Crystal record: InGa2S3 (C2/m)

This crystal was modelled from InGa2Te3 (C2/m; itself a constructed crystal) by replacing Te by S.

How was it computed?
Structure relaxed by r2SCAN+D3(BJ) in the program VASP. Also run on that structure: the hybrid HSE06+D3(BJ) (VASP). Relaxed separately: rev-vdW-DF2 (VASP).

Computing times, on virtual CPUs of a shared Intel Xeon server
Method | k-points | One run
r2SCAN+D3(BJ) (VASP) | 6×6×3 | not given
r2SCAN+D3(BJ) (GPAW) | 6×6×3 | 23 min on 8 CPUs
rev-vdW-DF2 (VASP) | 6×6×3 | not given
HSE06+D3(BJ) (VASP) | 3×3×2 | not given
One run is the wall time to compute the 12-atom cell from scratch, at fixed geometry with those k-points, plus any analysis of its bands, orbitals and charges, which differs between methods.

The formation energy's elemental references include the S8 molecule.

Where are the atoms?
The crystal is monoclinic (C2/m). Its primitive cell in extended XYZ format, in Å:
12
Lattice="0 -3.659 0 -8.0915 1.8295 -0.5437 2.9446 0 -9.205" pbc="T T T"
Ga -1.912 -1.83 -6.86
Ga -3.235 0 -2.889
Ga -0.788 -1.83 -0.926
Ga -4.359 0 -8.823
In -4.172 -1.83 -5.611
In -0.975 0 -4.138
S -2.86 -1.83 -8.981
S -2.287 0 -0.768
S -4.665 -1.83 -3.124
S -0.482 0 -6.625
S 0.327 -1.83 -3
S -5.473 0 -6.749

What is known of its stability?
At 0 K, the machine-learned potential PET-OMAD-S+D3(BJ) finds no imaginary vibration in a supercell of 24 atoms.

What does the calculation predict?
Property | r2SCAN+D3(BJ) | HSE06+D3(BJ) | rev-vdW-DF2
Band gap (eV) | 1.66 | 2.09 | 1.11
Formation energy (eV/atom) | −0.732 | n/a | −0.638
Volume per atom (Å³) | 23.20 | n/a | 23.35
Harmonic-mean electron mass (m_e) | 0.345 | n/a | 0.282

In r2SCAN+D3(BJ) the gap is nearly direct; the conduction edge is mainly Ga s, S s and S p. The machine-learned potential PET-OMAD-S+D3(BJ) disagrees on the volume per atom, giving 21.29 Å³. The hybrid LC-ωPBE in the program VASP has no result, as it failed a test of convergence.